Relaxed crystal structures

SbAs (Fm-3m), relaxed in r2SCAN+rVV10:
{"group": "Fm-3m", "cell": {"a": 5.779}, "sites": [["Sb", "4a", 0, 0, 0], ["As", "4b", 0.5, 0.5, 0.5]]}

SnSb (P-3m1), relaxed in r2SCAN+rVV10:
{"group": "P-3m1", "cell": {"a": 4.337, "c": 21.264}, "sites": [["Sb", "2c", 0, 0, 0.1225], ["Sb", "2d", "1/3", "2/3", 0.2933], ["Sb", "2d", "1/3", "2/3", 0.5386], ["Sn", "2c", 0, 0, 0.3702], ["Sn", "2d", "1/3", "2/3", 0.0455], ["Sn", "2d", "1/3", "2/3", 0.7919]]}

SnSb (P-3m1), relaxed in rVV10:
{"group": "P-3m1", "cell": {"a": 4.483, "c": 21.864}, "sites": [["Sb", "2c", 0, 0, 0.1212], ["Sb", "2d", "1/3", "2/3", 0.2927], ["Sb", "2d", "1/3", "2/3", 0.5356], ["Sn", "2c", 0, 0, 0.3653], ["Sn", "2d", "1/3", "2/3", 0.0484], ["Sn", "2d", "1/3", "2/3", 0.7928]]}

SnSb (R3m), relaxed in r2SCAN+rVV10:
{"group": "R3m", "cell": {"a": 4.295, "c": 53.889}, "sites": [["Sn", "3a", 0, 0, 0], ["Sb", "3a", 0, 0, 0.6981], ["Sn", "3a", 0, 0, 0.3989], ["Sb", "3a", 0, 0, 0.0986], ["Sb", "3a", 0, 0, 0.7987], ["Sn", "3a", 0, 0, 0.4991], ["Sb", "3a", 0, 0, 0.1983], ["Sn", "3a", 0, 0, 0.8979], ["Sb", "3a", 0, 0, 0.5995], ["Sn", "3a", 0, 0, 0.2971]]}

GeSb (P-3m1), relaxed in r2SCAN+rVV10:
{"group": "P-3m1", "cell": {"a": 4.075, "c": 19.92}, "sites": [["Sb", "2c", 0, 0, 0.1175], ["Sb", "2d", "1/3", "2/3", 0.2872], ["Sb", "2d", "1/3", "2/3", 0.5453], ["Ge", "2c", 0, 0, 0.3653], ["Ge", "2d", "1/3", "2/3", 0.0378], ["Ge", "2d", "1/3", "2/3", 0.7978]]}
